Relaxed surfaces of Th2Cu (I4/mcm)

Miller indices refer to the conventional cell with roughly a = 7.2 Å, c = 5.6 Å. A slab's termination, or an adsorbate's site, needn't be the most stable one. Unless it was free, the lattice is the bulk crystal's, which may come from another functional.

A (211) slab (10 Cu and 20 Th atoms), relaxed in PBEsol:
30
Lattice="5.822 0 0 1.7599 8.9699 0 0 0 28.2066" pbc="T T F"
Cu 2.469 8.091 8.058
Th 5.354 3.81 8.265
Th 2.278 1.545 8.538
Th 5.421 7.388 8.575
Th 2.376 5.13 8.972
Cu 5.148 1.01 9.124
Cu 3.78 3.052 10.586
Th 2.548 7.865 10.899
Th 0.863 2.538 11.344
Th 5.386 5.571 11.29
Th 3.652 0.223 11.708
Cu 2.472 5.032 11.99
Cu 6.894 7.106 13.449
Th 3.901 2.946 13.662
Th 0.889 0.674 14.038
Th 3.985 6.543 14.169
Th 0.973 4.271 14.545
Cu 3.802 0.11 14.758
Cu 2.402 2.185 16.216
Th 7.044 6.993 16.499
Th 5.31 1.646 16.917
Th 4.011 4.679 16.863
Th 4.085 8.321 17.308
Cu 1.094 4.165 17.621
Cu 5.548 6.207 19.082
Th 2.498 2.086 19.235
Th 7.035 8.799 19.631
Th 2.596 5.672 19.669
Th 5.342 3.407 19.942
Cu 4.165 8.096 20.149

A (112) slab (10 Cu and 20 Th atoms), relaxed in PBEsol:
30
Lattice="5.822 0 0 0 10.2004 0 0 0 27.0409" pbc="T T F"
Th 2.149 2.55 7.973
Cu 0.7 0.111 8.745
Cu 0.7 4.989 8.745
Th 3.668 5.939 8.665
Th 3.668 9.362 8.665
Th 4.949 2.55 9.443
Th 0.806 7.65 10.119
Th 2.224 0.914 11.097
Th 2.224 4.186 11.097
Cu 5.13 5.117 11.053
Cu 5.13 10.183 11.053
Th 3.668 7.65 11.794
Th 5.249 2.55 12.743
Cu 3.791 5.127 13.52
Th 0.88 6.03 13.52
Th 0.88 9.271 13.52
Cu 3.791 10.174 13.52
Th 2.333 2.55 14.298
Th 3.914 7.65 15.247
Th 5.357 0.914 15.944
Th 5.357 4.186 15.944
Cu 2.452 5.117 15.988
Cu 2.452 10.183 15.988
Th 0.954 7.65 16.922
Th 2.633 2.55 17.598
Cu 1.06 0.111 18.296
Cu 1.06 4.989 18.296
Th 3.914 5.939 18.375
Th 3.914 9.362 18.375
Th 5.432 2.55 19.068

A (001) slab (10 Cu and 20 Th atoms), relaxed in PBEsol with the first 12 atoms held:
30
Lattice="7.2128 0 0 0 7.2128 0 0 0 28.2545" pbc="T T F"
Th 2.446 1.16 12.022
Th 6.053 2.446 12.022
Th 1.16 4.767 12.022
Th 4.767 6.053 12.022
Cu 0 0 13.425
Cu 3.606 3.606 13.425
Th 4.767 1.16 14.829
Th 1.16 2.446 14.829
Th 6.053 4.767 14.829
Th 2.446 6.053 14.829
Cu 0 0 16.233
Cu 3.606 3.606 16.233
Cu 0 0 8.054
Cu 3.606 3.606 8.054
Th 4.798 1.192 9.242
Th 1.192 2.415 9.242
Th 6.021 4.798 9.242
Th 2.415 6.021 9.242
Cu 0 0 10.646
Cu 3.606 3.606 10.646
Th 2.463 1.144 17.689
Th 6.069 2.463 17.689
Th 1.144 4.75 17.689
Th 4.75 6.069 17.689
Cu 0 0 19.095
Cu 3.606 3.606 19.095
Th 4.78 1.174 20.374
Th 1.174 2.432 20.374
Th 6.039 4.78 20.374
Th 2.432 6.039 20.374

A (312) slab (12 Cu and 24 Th atoms), relaxed in PBEsol:
36
Lattice="5.822 0 0 0.4059 14.1719 0 0 0 26.242" pbc="T T F"
Cu 1.158 13.274 8.103
Th 1.122 10.26 8.578
Th 4.114 12.657 8.592
Th 2.249 1.516 9.056
Th 5.315 3.754 9.148
Cu 5.152 0.863 9.517
Cu 2.361 7.959 9.737
Th 2.339 4.932 10.098
Th 5.286 7.207 10.092
Th 4.018 10.296 10.752
Th 1.181 12.607 10.847
Cu 3.765 2.589 11.331
Cu 1.048 9.592 11.328
Th 4.055 13.745 11.927
Th 0.853 1.927 11.971
Th 5.363 4.945 12.464
Th 2.563 7.255 12.577
Cu 2.458 4.281 13.044
Cu 5.529 11.343 13.198
Th 5.424 8.369 13.665
Th 2.624 10.679 13.778
Th 3.933 1.879 14.315
Th 1.313 13.696 14.271
Cu 1.118 6.031 14.914
Cu 4.223 13.035 14.911
Th 0.985 3.017 15.395
Th 3.97 5.328 15.49
Th 5.649 10.691 16.144
Th 2.702 8.416 16.15
Cu 5.627 7.664 16.505
Cu 2.43 0.589 16.725
Th 2.673 11.869 17.094
Th 5.739 14.108 17.186
Th 3.873 2.967 17.65
Th 1.044 5.364 17.664
Cu 1.008 2.35 18.139

A (332) slab (16 Cu and 32 Th atoms), relaxed in PBEsol:
48
Lattice="9.8468 0 0 0 10.2004 0 0 0 25.9014" pbc="T T F"
Th 0.388 7.65 8.019
Th 6.753 7.65 7.966
Cu 8.33 5.254 8.081
Th 3.559 6.064 8.06
Th 3.559 9.237 8.06
Cu 8.33 10.047 8.081
Cu 6.003 0.049 9.231
Th 7.681 2.55 9.243
Cu 6.003 5.051 9.231
Th 1.092 0.902 9.292
Th 4.233 2.55 9.274
Th 1.092 4.198 9.292
Cu 3.565 0.027 10.794
Cu 3.565 5.074 10.794
Th 8.548 5.994 10.819
Th 1.973 7.65 10.802
Th 8.548 9.307 10.819
Th 5.252 7.65 10.853
Th 6.087 0.919 12.142
Th 9.342 2.55 12.11
Th 6.087 4.182 12.142
Cu 1.215 0.016 12.212
Cu 1.215 5.084 12.212
Th 2.848 2.55 12.282
Th 6.999 7.65 13.619
Cu 8.632 5.116 13.689
Cu 8.632 10.185 13.689
Th 3.76 6.019 13.759
Th 0.505 7.65 13.791
Th 3.76 9.282 13.759
Th 4.595 2.55 15.049
Th 1.299 0.894 15.082
Th 7.874 2.55 15.099
Th 1.299 4.206 15.082
Cu 6.282 5.127 15.107
Cu 6.282 10.174 15.107
Th 8.755 6.002 16.61
Th 5.614 7.65 16.627
Th 8.755 9.298 16.61
Cu 3.843 5.149 16.671
Th 2.166 7.65 16.659
Cu 3.843 10.151 16.671
Cu 1.517 0.154 17.82
Th 6.288 0.964 17.842
Th 6.288 4.137 17.842
Cu 1.517 4.947 17.82
Th 3.093 2.55 17.936
Th 9.459 2.55 17.882

A (101) slab (8 Cu and 16 Th atoms), relaxed in PBEsol:
24
Lattice="5.822 0 0 1.354 5.6623 0 0 0 31.9182" pbc="T T F"
Th 2.052 4.733 7.961
Cu 1.961 1.686 8.321
Th 4.909 2.392 8.6
Th 4.962 5.311 10.015
Cu 0.644 0.507 10.405
Th 2.147 3.133 10.825
Th 5.025 2.458 12.247
Cu 6.505 5.113 12.634
Th 2.243 0.275 13.037
Th 2.234 3.248 14.461
Cu 5.146 4.065 14.867
Th 5.27 1.033 15.242
Th 2.311 0.355 16.676
Cu 3.79 2.986 17.052
Th 6.702 3.803 17.457
Th 5.339 1.114 18.881
Cu 2.431 1.938 19.284
Th 3.911 4.593 19.671
Th 0.967 3.918 21.094
Cu 1.116 0.882 21.513
Th 3.974 1.74 21.903
Th 4.027 4.659 23.318
Cu 6.975 5.365 23.597
Th 1.062 2.318 23.957

A (312) slab (12 Cu and 24 Th atoms), relaxed in PBEsol with the first 16 atoms held:
36
Lattice="5.822 0 0 0.4059 14.1719 0 0 0 25.7344" pbc="T T F"
Th 5.025 1.531 10.781
Th 2.234 3.87 10.843
Th 0.88 6.887 11.351
Th 3.911 9.226 11.413
Cu 3.791 6.232 11.982
Cu 1.083 13.318 11.982
Th 0.963 10.324 12.552
Th 3.994 12.664 12.613
Th 2.234 1.508 13.121
Th 5.265 3.847 13.183
Cu 5.145 0.854 13.752
Cu 2.437 7.94 13.752
Th 2.317 4.946 14.322
Th 5.348 7.285 14.384
Th 3.994 10.302 14.891
Th 1.203 12.641 14.953
Th 3.745 3.431 7.987
Th 0.891 5.757 8.045
Cu 0.771 2.902 8.536
Cu 3.798 10.033 8.687
Th 3.715 6.9 9.026
Th 0.914 9.209 9.085
Th 2.147 0.433 9.661
Th 5.37 12.311 9.664
Cu 2.404 11.639 10.117
Cu 5.129 4.546 10.197
Cu 1.099 9.626 15.537
Cu 3.824 2.533 15.617
Th 0.858 1.861 16.071
Th 4.081 13.739 16.073
Th 5.314 4.963 16.65
Th 2.512 7.272 16.708
Cu 2.43 4.139 17.047
Cu 5.457 11.27 17.199
Th 5.337 8.415 17.689
Th 2.483 10.741 17.747

A (310) slab (10 Cu and 20 Th atoms), relaxed in PBEsol:
30
Lattice="5.6154 0 0 2.8077 11.4044 0 0 0 25.5569" pbc="T T F"
Th 2.808 11.015 8.032
Th 2.808 7.253 8.058
Cu 1.36 4.591 8.271
Cu 4.255 4.591 8.271
Th 2.808 1.877 8.572
Th 5.615 9.45 8.666
Th 5.615 2.646 10.121
Th 5.615 6.565 10.127
Cu 1.462 0.018 10.494
Cu 4.153 0.018 10.494
Th 2.808 4.876 10.814
Th 2.808 8.737 10.884
Th 2.808 1.999 12.393
Th 5.615 9.52 12.488
Cu 4.175 6.843 12.778
Cu 7.055 6.843 12.778
Th 5.615 4.165 13.069
Th 5.615 0.282 13.164
Th 2.808 4.948 14.673
Th 2.808 8.809 14.743
Cu 1.346 2.263 15.063
Cu 4.27 2.263 15.063
Th 5.615 7.12 15.43
Th 5.615 11.04 15.436
Th 5.615 4.235 16.891
Th 5.615 0.404 16.985
Cu 4.255 9.094 17.286
Cu 6.975 9.094 17.286
Th 2.808 2.671 17.525
Th 2.808 6.432 17.499

A (213) slab (14 Cu and 28 Th atoms), relaxed in PBEsol:
42
Lattice="5.822 0 0 1.354 15.4971 0 0 0 26.8961" pbc="T T F"
Th 2.13 2.691 7.984
Th 5.055 14.948 8.209
Cu 0.726 0.155 8.385
Cu 0.708 5.065 9.088
Th 3.665 6.024 9.166
Th 4.939 2.556 9.423
Th 2.165 12.901 9.489
Th 3.713 9.43 9.713
Cu 6.558 10.334 9.943
Cu 6.48 15.239 10.65
Th 0.799 7.511 10.809
Th 2.208 0.653 10.861
Th 4.996 12.664 11.046
Th 2.198 3.906 11.29
Cu 5.104 4.852 11.383
Cu 5.174 9.862 12.196
Th 2.273 10.787 12.404
Th 3.657 7.268 12.495
Th 5.243 2.044 12.68
Th 2.24 13.976 12.967
Cu 5.149 14.88 13.105
Cu 3.787 4.482 13.791
Th 0.874 5.386 13.929
Th 2.339 1.82 14.216
Th 5.279 12.093 14.401
Th 0.841 8.575 14.492
Cu 3.762 9.499 14.7
Cu 3.832 14.51 15.513
Th 6.738 15.456 15.606
Th 3.94 6.697 15.85
Th 5.374 3.212 16.035
Th 2.315 11.851 16.087
Cu 2.456 4.123 16.247
Cu 2.378 9.028 16.953
Th 5.223 9.932 17.183
Th 0.949 6.461 17.407
Th 2.643 1.308 17.473
Th 5.271 13.337 17.73
Cu 2.406 14.297 17.809
Cu 1.034 3.709 18.512
Th 3.881 4.413 18.688
Th 5.452 1.173 18.912

A (431) slab (16 Cu and 32 Th atoms), relaxed in PBEsol:
48
Lattice="5.822 0 0 2.1658 17.9568 0 0 0 26.4457" pbc="T T F"
Th 3.599 0.59 8.103
Cu 4.187 16.169 8.2
Th 3.916 7.133 8.462
Cu 0.617 0.327 8.74
Th 6.733 8.602 8.702
Th 7.136 15.595 8.907
Th 0.925 5.184 9.246
Cu 5.132 2.604 9.449
Th 7.073 12.073 9.524
Th 4.116 13.588 9.914
Cu 3.879 4.774 9.989
Th 2.171 2.334 10.385
Th 4 10.01 10.365
Cu 2.395 7.417 10.863
Th 4.284 16.753 10.982
Th 4.961 0.278 11.414
Cu 6.888 9.728 11.398
Th 5.331 7.082 11.672
Th 7.106 14.634 12
Cu 5.576 12.016 12.064
Th 5.268 3.471 12.362
Th 2.354 5.006 12.722
Cu 4.218 14.374 12.812
Th 2.676 11.781 12.912
Th 2.198 1.459 13.534
Cu 2.821 16.823 13.634
Th 2.52 8.234 13.724
Th 5.427 9.769 14.083
Cu 5.12 1.224 14.382
Th 5.756 16.563 14.446
Th 5.365 6.158 14.773
Cu 3.808 3.512 15.048
Th 5.735 12.963 15.032
Th 2.756 14.444 15.464
Cu 2.479 5.823 15.582
Th 0.874 3.23 16.08
Th 2.702 10.906 16.061
Cu 6.817 8.466 16.457
Th 2.924 17.609 16.532
Th 3.622 1.167 16.921
Cu 5.564 10.636 16.996
Th 3.949 8.057 17.2
Th 5.725 15.602 17.539
Th 3.962 4.638 17.744
Cu 4.257 12.913 17.705
Th 0.957 6.108 17.984
Cu 2.852 15.028 18.246
Th 7.097 12.65 18.342

A (001) slab (10 Cu and 20 Th atoms), relaxed in PBEsol:
30
Lattice="7.2128 0 0 0 7.2128 0 0 0 29.6584" pbc="T T F"
Cu 0 0 8.052
Th 2.411 1.168 9.266
Th 6.044 2.411 9.266
Th 1.168 4.802 9.266
Th 4.802 6.044 9.266
Cu 0 0 10.636
Cu 3.606 3.606 10.562
Th 4.736 1.14 11.996
Th 1.14 2.477 11.996
Th 6.073 4.736 11.996
Th 2.477 6.073 11.996
Cu 0 0 13.437
Cu 3.606 3.606 13.453
Th 2.424 1.182 14.829
Th 6.031 2.424 14.829
Th 1.182 4.789 14.829
Th 4.789 6.031 14.829
Cu 0 0 16.221
Cu 3.606 3.606 16.205
Th 4.736 1.14 17.662
Th 1.14 2.477 17.662
Th 6.073 4.736 17.662
Th 2.477 6.073 17.662
Cu 0 0 19.022
Cu 3.606 3.606 19.096
Th 2.411 1.168 20.393
Th 6.044 2.411 20.393
Th 1.168 4.802 20.393
Th 4.802 6.044 20.393
Cu 0 0 21.606
